Relaxed structures: P2/c Lu2WO6(100) on P63mc GaN(11-20)

1 cell of Lu2WO6(100) on 2 of GaN(11-20), with [010] along [0001]; the film is strained by −0.5% and −0.7% in the plane and +0.6% along its normal. The learned potential PET-MAD placed the film on the substrate, for up to three pairs of terminations. DFT then relaxed up to 6 Å on each side of the interface, with the rest of the substrate held and the rest of the film rigid, and the same atoms of each slab alone.

The interface (48 Ga, 24 Lu, 48 N, 72 O and 12 W atoms), relaxed in r2SCAN+rVV10:
204
Lattice="5.1828 0 0 0 11.0241 0 0 0 56" pbc="T T F"
N 3.25 0.934 7.415
N 0.658 4.575 7.416
N 3.25 6.446 7.415
N 0.658 10.087 7.416
Ga 5.057 0.725 7.643
Ga 2.465 4.783 7.641
Ga 5.057 6.237 7.643
Ga 2.465 10.295 7.641
N 0.642 1.835 9.002
Ga 2.592 1.857 8.964
N 3.233 3.675 9.002
Ga 5.181 3.653 8.963
N 0.642 7.347 9.002
Ga 2.592 7.369 8.964
N 3.233 9.187 9.002
Ga 5.181 9.165 8.963
N 3.223 0.927 10.592
Ga 5.177 0.911 10.619
N 0.632 4.583 10.591
Ga 2.586 4.6 10.619
N 3.223 6.439 10.592
Ga 5.177 6.424 10.619
N 0.632 10.095 10.591
Ga 2.586 10.112 10.619
N 0.639 1.837 12.186
Ga 2.591 1.837 12.186
Ga 0 3.675 12.186
N 3.23 3.675 12.186
N 0.639 7.349 12.186
Ga 2.591 7.349 12.186
Ga 0 9.187 12.186
N 3.23 9.187 12.186
Ga 0 0.919 13.777
N 3.23 0.919 13.777
N 0.639 4.593 13.777
Ga 2.591 4.593 13.777
Ga 0 6.431 13.777
N 3.23 6.431 13.777
N 0.639 10.105 13.777
Ga 2.591 10.105 13.777
N 0.639 1.837 15.369
Ga 2.591 1.837 15.369
Ga 0 3.675 15.369
N 3.23 3.675 15.369
N 0.639 7.349 15.369
Ga 2.591 7.349 15.369
Ga 0 9.187 15.369
N 3.23 9.187 15.369
Ga 0 0.919 16.96
N 3.23 0.919 16.96
N 0.639 4.593 16.96
Ga 2.591 4.593 16.96
Ga 0 6.431 16.96
N 3.23 6.431 16.96
N 0.639 10.105 16.96
Ga 2.591 10.105 16.96
N 0.639 1.837 18.551
Ga 2.591 1.837 18.551
Ga 0 3.675 18.551
N 3.23 3.675 18.551
N 0.639 7.349 18.551
Ga 2.591 7.349 18.551
Ga 0 9.187 18.551
N 3.23 9.187 18.551
Ga 0.004 0.918 20.146
N 3.235 0.916 20.129
N 0.642 4.589 20.144
Ga 2.593 4.6 20.137
Ga 0.001 6.427 20.147
N 3.231 6.432 20.137
N 0.633 10.105 20.144
Ga 2.583 10.104 20.129
N 0.645 1.835 21.747
Ga 2.598 1.868 21.675
Ga 0.009 3.682 21.746
N 3.239 3.699 21.723
N 0.626 7.328 21.743
Ga 2.579 7.352 21.712
N 3.211 9.191 21.704
Ga 5.162 9.168 21.725
Ga 0.004 0.892 23.346
N 3.242 0.917 23.279
N 3.235 6.464 23.339
N 0.595 10.095 23.333
Ga 2.545 10.122 23.295
N 0.678 4.564 23.354
Ga 2.627 4.642 23.359
Ga 0.005 6.398 23.394
Ga 2.537 2.096 24.575
Ga 2.412 7.568 24.697
Ga 4.998 9.033 24.796
Ga 0.002 3.587 24.894
N 3.329 3.696 24.867
N 0.607 7.333 24.926
N 3.133 9.269 24.865
N 0.716 1.73 24.985
O 0.755 4.274 26.503
O 0.073 9.779 26.592
Lu 1.267 0.527 26.861
O 3.38 8.02 27.39
O 2.218 2.348 27.562
O 2.927 10.829 27.964
W 1.474 4.087 28.114
O 2.886 5.281 28.142
W 4.189 9.424 28.099
O 0.154 0.262 28.663
O 0.508 5.632 28.832
Lu 1.93 7.172 28.815
Lu 3.734 1.756 28.973
O 0.059 3.216 29.076
O 0.406 8.719 29.107
O 3.059 9.015 29.774
O 2.601 3.443 29.864
Lu 4.159 4.935 30.158
Lu 1.382 10.413 30.285
O 2.881 0.896 30.692
O 2.618 6.472 30.681
O 0.255 1.148 31.272
O 0.027 6.666 31.295
Lu 1.761 2.693 31.676
Lu 3.718 8.165 31.706
O 0.297 4.266 31.795
O 0.002 9.773 31.8
W 4.053 0.416 32.284
W 1.423 5.92 32.275
O 2.652 10.108 32.348
O 2.819 4.615 32.362
O 3.493 2.049 32.91
O 1.979 7.561 32.908
O 0.848 2.462 33.749
O 4.624 7.981 33.749
Lu 4.382 3.992 33.862
Lu 1.093 9.506 33.863
O 4.625 0.009 33.971
O 0.847 5.526 33.972
O 1.981 0.428 34.812
O 3.494 5.939 34.812
O 2.847 3.321 35.374
O 2.626 8.835 35.377
W 1.409 2.054 35.459
W 4.065 7.566 35.458
O 0.32 3.708 35.934
O 5.152 9.218 35.936
Lu 1.769 5.324 36.019
Lu 3.705 10.834 36.019
O 5.153 1.347 36.43
O 0.321 6.861 36.43
O 2.525 1.546 37.071
O 2.948 7.056 37.068
Lu 4.089 3.041 37.484
Lu 1.384 8.552 37.484
O 2.523 4.535 37.898
O 2.948 10.047 37.899
O 5.151 4.736 38.54
O 0.32 10.246 38.541
Lu 3.703 6.271 38.948
Lu 1.771 0.758 38.951
O 0.323 2.375 39.029
O 5.149 7.888 39.027
W 1.408 4.028 39.509
W 4.063 9.539 39.509
O 2.852 2.763 39.594
O 2.622 8.271 39.591
O 3.493 0.142 40.157
O 1.979 5.654 40.156
O 0.848 0.555 40.997
O 4.624 6.074 40.997
Lu 4.382 2.085 41.109
Lu 1.093 7.599 41.11
O 0.847 3.619 41.219
O 4.625 9.127 41.219
O 3.494 4.032 42.059
O 1.981 9.545 42.06
O 2.847 1.414 42.622
O 2.626 6.928 42.624
W 1.409 0.147 42.706
W 4.065 5.659 42.705
O 0.312 1.82 43.216
O 5.153 7.287 43.182
Lu 3.706 8.952 43.239
Lu 1.787 3.388 43.313
O 5.149 10.464 43.625
O 0.257 4.899 43.758
O 2.935 5.161 44.323
O 2.515 10.656 44.325
Lu 4.075 1.131 44.753
Lu 1.319 6.58 44.787
O 2.876 8.15 45.118
O 2.581 2.642 45.193
O 0.211 8.365 45.635
O 0.095 2.908 46.039
Lu 3.671 4.332 46.185
O 0.217 0.344 46.277
Lu 1.7 9.824 46.378
O 5.089 6.026 46.469
W 3.949 7.533 46.52
O 2.624 6.266 46.748
O 2.76 0.723 46.983
W 1.439 2.093 47.046
O 2.403 3.438 47.7
O 3.584 8.836 47.692
Lu 4.576 10.879 48.184
O 0.99 9.732 48.293
O 0.527 1.705 48.535

The strained slab of P2/c Lu2WO6(100) alone (24 Lu, 72 O and 12 W atoms), relaxed in r2SCAN+rVV10:
108
Lattice="5.1828 0 0 0 11.0241 0 0 0 35.84" pbc="T T F"
O 0.835 4.321 6.868
O 4.941 10.122 6.946
Lu 1.193 0.623 7.525
O 3.245 8.142 7.738
O 2.214 2.394 7.965
W 1.413 4.178 8.472
W 4.135 9.484 8.453
O 2.779 10.866 8.502
O 2.874 5.334 8.583
O 0.09 0.323 9.201
O 0.462 5.702 9.223
Lu 1.946 7.193 9.272
O 0.411 8.768 9.338
O 0.014 3.25 9.424
Lu 3.662 1.831 9.46
O 3.059 9 10.213
O 2.594 3.462 10.349
Lu 4.144 4.956 10.581
Lu 1.385 10.402 10.746
O 2.605 6.47 11.144
O 2.849 0.903 11.165
O 0.241 1.157 11.749
O 0.026 6.693 11.719
Lu 1.745 2.713 12.142
O 0.269 4.283 12.237
Lu 3.696 8.167 12.163
O 5.169 9.769 12.239
W 4.033 0.426 12.74
W 1.4 5.928 12.73
O 2.791 4.629 12.841
O 2.635 10.104 12.799
O 3.469 2.055 13.366
O 1.955 7.568 13.365
O 0.824 2.469 14.206
O 4.6 7.987 14.205
Lu 4.358 3.998 14.318
Lu 1.069 9.512 14.319
O 4.601 0.016 14.428
O 0.823 5.532 14.428
O 1.957 0.434 15.269
O 3.47 5.946 15.268
O 2.823 3.327 15.831
O 2.602 8.841 15.833
W 1.385 2.061 15.915
W 4.041 7.572 15.914
O 0.296 3.715 16.391
O 5.128 9.225 16.393
Lu 1.745 5.33 16.476
Lu 3.681 10.84 16.475
O 5.129 1.354 16.887
O 0.297 6.867 16.887
O 2.501 1.552 17.528
O 2.924 7.063 17.525
Lu 4.065 3.047 17.941
Lu 1.36 8.559 17.94
O 2.499 4.541 18.355
O 2.924 10.054 18.355
O 5.127 4.742 18.996
O 0.296 10.253 18.998
Lu 1.747 0.765 19.407
Lu 3.679 6.278 19.404
O 0.299 2.381 19.486
O 5.125 7.895 19.484
W 1.384 4.035 19.966
O 2.598 8.277 20.048
W 4.039 9.546 19.965
O 2.828 2.769 20.05
O 3.469 0.148 20.614
O 1.955 5.661 20.612
O 0.824 0.562 21.453
O 4.6 6.08 21.453
Lu 4.358 2.091 21.566
Lu 1.069 7.606 21.567
O 0.823 3.625 21.676
O 4.601 9.133 21.675
O 3.47 4.039 22.516
O 1.957 9.551 22.516
O 2.823 1.421 23.079
O 2.602 6.934 23.081
W 1.385 0.154 23.163
W 4.041 5.665 23.162
O 5.129 7.293 23.639
O 0.288 1.827 23.672
Lu 3.682 8.959 23.695
Lu 1.763 3.395 23.769
O 5.125 10.47 24.082
O 0.233 4.906 24.215
O 2.911 5.167 24.779
O 2.491 10.663 24.782
Lu 4.051 1.137 25.21
Lu 1.295 6.586 25.244
O 2.557 2.648 25.65
O 2.852 8.157 25.575
O 0.187 8.372 26.092
O 0.071 2.914 26.495
Lu 3.647 4.338 26.642
O 0.193 0.351 26.734
Lu 1.676 9.83 26.835
O 5.065 6.032 26.925
W 3.925 7.539 26.976
O 2.6 6.272 27.204
O 2.736 0.729 27.44
W 1.415 2.099 27.502
O 3.56 8.842 28.149
O 2.379 3.444 28.156
Lu 4.552 10.886 28.641
O 0.966 9.738 28.75
O 0.503 1.712 28.991

The interface (48 Ga, 24 Lu, 48 N, 72 O and 12 W atoms), relaxed in r2SCAN+rVV10:
204
Lattice="5.1828 0 0 0 11.0241 0 0 0 56" pbc="T T F"
N 3.25 0.934 7.426
N 0.658 4.575 7.426
N 3.25 6.446 7.426
N 0.658 10.087 7.426
Ga 5.057 0.725 7.654
Ga 2.465 4.783 7.652
Ga 5.057 6.237 7.654
Ga 2.465 10.295 7.652
N 0.642 1.835 9.013
Ga 2.592 1.857 8.974
N 3.233 3.675 9.013
Ga 5.181 3.653 8.974
N 0.642 7.347 9.013
Ga 2.592 7.369 8.974
N 3.233 9.187 9.013
Ga 5.181 9.165 8.974
N 3.223 0.927 10.602
Ga 5.177 0.911 10.63
N 0.632 4.583 10.602
Ga 2.586 4.6 10.63
N 3.223 6.439 10.602
Ga 5.177 6.424 10.63
N 0.632 10.095 10.602
Ga 2.586 10.112 10.63
N 0.639 1.837 12.197
Ga 2.591 1.837 12.197
Ga 0 3.675 12.197
N 3.23 3.675 12.197
N 0.639 7.349 12.197
Ga 2.591 7.349 12.197
Ga 0 9.187 12.197
N 3.23 9.187 12.197
Ga 0 0.919 13.788
N 3.23 0.919 13.788
N 0.639 4.593 13.788
Ga 2.591 4.593 13.788
Ga 0 6.431 13.788
N 3.23 6.431 13.788
N 0.639 10.105 13.788
Ga 2.591 10.105 13.788
N 0.639 1.837 15.379
Ga 2.591 1.837 15.379
Ga 0 3.675 15.379
N 3.23 3.675 15.379
N 0.639 7.349 15.379
Ga 2.591 7.349 15.379
Ga 0 9.187 15.379
N 3.23 9.187 15.379
Ga 0 0.919 16.97
N 3.23 0.919 16.97
N 0.639 4.593 16.97
Ga 2.591 4.593 16.97
Ga 0 6.431 16.97
N 3.23 6.431 16.97
N 0.639 10.105 16.97
Ga 2.591 10.105 16.97
N 0.639 1.837 18.562
Ga 2.591 1.837 18.562
Ga 0 3.675 18.562
N 3.23 3.675 18.562
N 0.639 7.349 18.562
Ga 2.591 7.349 18.562
Ga 0 9.187 18.562
N 3.23 9.187 18.562
N 0.643 4.595 20.148
Ga 2.593 4.588 20.15
N 3.232 6.429 20.148
N 0.635 10.105 20.149
Ga 2.585 10.116 20.142
Ga 0.003 0.919 20.158
N 3.234 0.923 20.153
Ga 0.003 6.428 20.151
N 0.647 1.816 21.75
Ga 2.601 1.839 21.745
Ga 0.013 3.654 21.73
N 3.243 3.676 21.724
Ga 2.584 7.38 21.697
N 3.211 9.213 21.726
Ga 5.16 9.199 21.737
N 0.629 7.354 21.751
N 0.672 4.6 23.312
Ga 2.619 4.596 23.34
N 3.217 6.433 23.32
Ga 5.166 6.397 23.322
N 0.618 10.076 23.346
Ga 0.023 0.899 23.399
N 3.252 0.94 23.374
Ga 2.565 10.15 23.358
Ga 2.389 7.55 24.629
Ga 2.528 2.057 24.791
Ga 0.005 3.518 24.786
Ga 5.038 9.107 24.839
N 3.176 9.165 24.847
N 0.705 1.806 24.921
N 3.341 3.761 24.891
N 0.57 7.267 24.992
O 0.827 4.334 26.46
O 0.238 9.858 26.523
Lu 4.838 6.174 26.764
O 2.695 2.548 27.303
O 3.924 7.957 27.526
O 3.141 5.411 27.816
W 1.899 4.002 27.943
W 4.662 9.7 28.127
O 3.24 10.889 28.103
O 0.751 5.878 28.553
Lu 4.175 1.77 28.737
O 0.433 0.226 28.801
Lu 2.37 7.358 28.895
O 0.525 3.314 28.997
O 0.874 8.824 29.106
O 3.059 3.605 29.659
O 3.512 9.048 29.805
Lu 1.976 10.552 30.121
Lu 4.741 4.991 30.195
O 3.512 1.072 30.611
O 3.239 6.502 30.603
O 0.922 1.259 31.236
O 0.686 6.752 31.192
Lu 2.411 2.766 31.617
Lu 4.373 8.301 31.602
O 0.937 4.361 31.72
O 0.642 9.883 31.737
W 4.701 0.514 32.203
W 2.071 6.03 32.207
O 3.471 4.699 32.266
O 3.301 10.231 32.281
O 4.145 2.153 32.832
O 2.631 7.665 32.834
O 1.5 2.573 33.673
O 0.093 8.078 33.673
Lu 5.031 4.098 33.787
Lu 1.742 9.608 33.786
O 0.094 0.117 33.896
O 1.499 5.625 33.895
O 2.63 0.531 34.736
O 4.143 6.043 34.736
O 3.498 3.426 35.301
O 3.277 8.937 35.299
W 2.059 2.157 35.382
W 4.715 7.67 35.383
O 0.972 3.81 35.86
Lu 2.419 5.426 35.943
O 0.621 9.324 35.858
Lu 4.355 10.94 35.944
O 0.62 1.453 36.354
O 0.971 6.963 36.354
O 3.176 1.648 36.992
O 3.599 7.162 36.995
Lu 4.739 3.144 37.408
Lu 2.035 8.656 37.408
O 3.176 4.639 37.823
O 3.601 10.151 37.823
O 0.621 4.838 38.465
O 0.973 10.352 38.464
Lu 2.421 0.863 38.872
Lu 4.353 6.374 38.875
O 0.975 2.48 38.951
O 0.618 7.99 38.953
W 2.061 4.131 39.433
W 4.716 9.644 39.434
O 3.502 2.863 39.515
O 3.272 8.378 39.518
O 4.145 0.246 40.08
O 2.631 5.758 40.082
O 1.5 0.666 40.921
O 0.093 6.171 40.921
Lu 5.031 2.191 41.034
Lu 1.742 7.701 41.033
O 1.499 3.718 41.143
O 0.094 9.235 41.144
O 4.143 4.137 41.984
O 2.63 9.648 41.983
O 3.498 1.52 42.548
O 3.277 7.03 42.546
W 2.059 0.251 42.629
W 4.715 5.763 42.63
O 0.955 1.884 43.131
O 0.64 7.434 43.137
Lu 2.429 3.474 43.223
Lu 4.349 9.036 43.214
O 0.924 5.027 43.614
O 0.688 10.506 43.633
O 3.559 5.281 44.23
O 3.235 10.725 44.247
Lu 2.047 6.783 44.637
Lu 4.79 1.223 44.771
O 3.244 2.711 45.029
O 3.704 8.194 45.183
O 0.685 2.923 45.935
Lu 4.316 4.321 45.96
O 1.041 8.43 46.058
Lu 2.592 10.008 46.141
O 1.077 0.463 46.191
O 0.763 5.837 46.218
O 3.495 0.857 46.843
W 2.025 1.99 46.945
O 3.458 6.338 46.932
W 4.799 7.717 46.978
O 2.863 3.749 47.47
O 3.904 9.053 47.68
Lu 1.853 5.539 47.91
O 1.387 1.884 48.527
O 0.441 7.119 48.488

The strained slab of P2/c Lu2WO6(100) alone (24 Lu, 72 O and 12 W atoms), relaxed in r2SCAN+rVV10:
108
Lattice="5.1828 0 0 0 11.0241 0 0 0 35.84" pbc="T T F"
O 1.202 4.708 6.912
Lu 5.028 6.382 7.471
O 2.973 2.683 7.667
O 0.872 8.368 7.688
O 3.693 8.008 7.91
O 3.724 10.743 8.1
W 2.066 4.035 8.363
O 3.368 5.447 8.437
W 4.803 9.404 8.703
O 0.697 0.003 9.122
Lu 4.342 1.63 9.11
O 0.612 3.244 9.235
O 0.826 5.862 9.193
Lu 2.252 7.45 9.332
O 3.126 3.516 10.132
O 0.716 8.709 10.169
O 3.491 9.138 10.175
Lu 4.689 4.958 10.652
Lu 1.946 10.536 10.762
O 3.561 0.996 10.99
O 3.208 6.55 11.065
O 0.895 1.274 11.65
O 0.595 6.659 11.811
Lu 2.419 2.767 12.045
Lu 4.428 8.297 12.036
O 0.947 4.302 12.156
O 0.646 9.933 12.326
W 4.698 0.525 12.687
O 3.471 4.679 12.719
W 2.079 6.028 12.681
O 3.294 10.243 12.738
O 4.151 2.153 13.306
O 2.637 7.665 13.308
O 1.506 2.573 14.147
O 0.1 8.079 14.147
Lu 5.037 4.098 14.261
Lu 1.748 9.608 14.26
O 0.1 0.118 14.37
O 1.505 5.626 14.369
O 2.636 0.531 15.21
O 4.149 6.044 15.21
O 3.504 3.427 15.775
O 3.283 8.937 15.773
W 2.065 2.158 15.856
W 4.721 7.67 15.857
O 0.978 3.81 16.335
O 0.627 9.325 16.332
Lu 2.425 5.426 16.417
Lu 4.361 10.94 16.418
O 0.626 1.453 16.828
O 0.977 6.964 16.828
O 3.182 1.649 17.466
O 3.605 7.162 17.469
Lu 4.746 3.145 17.882
Lu 2.041 8.657 17.882
O 3.182 4.639 18.297
O 3.607 10.151 18.297
O 0.627 4.839 18.94
O 0.979 10.352 18.938
Lu 2.427 0.863 19.346
Lu 4.359 6.375 19.349
O 0.981 2.481 19.426
O 0.624 7.991 19.427
W 2.067 4.131 19.907
W 4.722 9.644 19.908
O 3.508 2.863 19.989
O 3.278 8.379 19.992
O 4.151 0.247 20.554
O 2.637 5.758 20.556
O 1.506 0.666 21.395
O 0.1 6.172 21.395
Lu 5.037 2.191 21.508
Lu 1.748 7.701 21.508
O 1.505 3.719 21.617
O 0.1 9.235 21.618
O 4.149 4.137 22.458
O 2.636 9.649 22.457
O 3.504 1.52 23.023
O 3.283 7.03 23.02
W 2.065 0.251 23.103
W 4.721 5.763 23.104
O 0.961 1.885 23.605
O 0.646 7.435 23.611
Lu 2.435 3.474 23.697
Lu 4.355 9.036 23.688
O 0.93 5.028 24.088
O 0.694 10.507 24.108
O 3.565 5.282 24.704
O 3.242 10.726 24.721
Lu 2.053 6.783 25.111
Lu 4.796 1.224 25.245
O 3.25 2.711 25.504
O 3.71 8.194 25.657
O 0.692 2.923 26.409
Lu 4.323 4.322 26.434
O 1.048 8.431 26.532
Lu 2.598 10.008 26.615
O 1.083 0.464 26.665
O 0.769 5.837 26.692
O 3.501 0.857 27.317
W 2.031 1.991 27.419
O 3.464 6.339 27.406
W 4.805 7.718 27.452
O 2.869 3.749 27.944
O 3.91 9.053 28.154
Lu 1.859 5.539 28.385
O 1.393 1.884 29.001
O 0.447 7.12 28.962
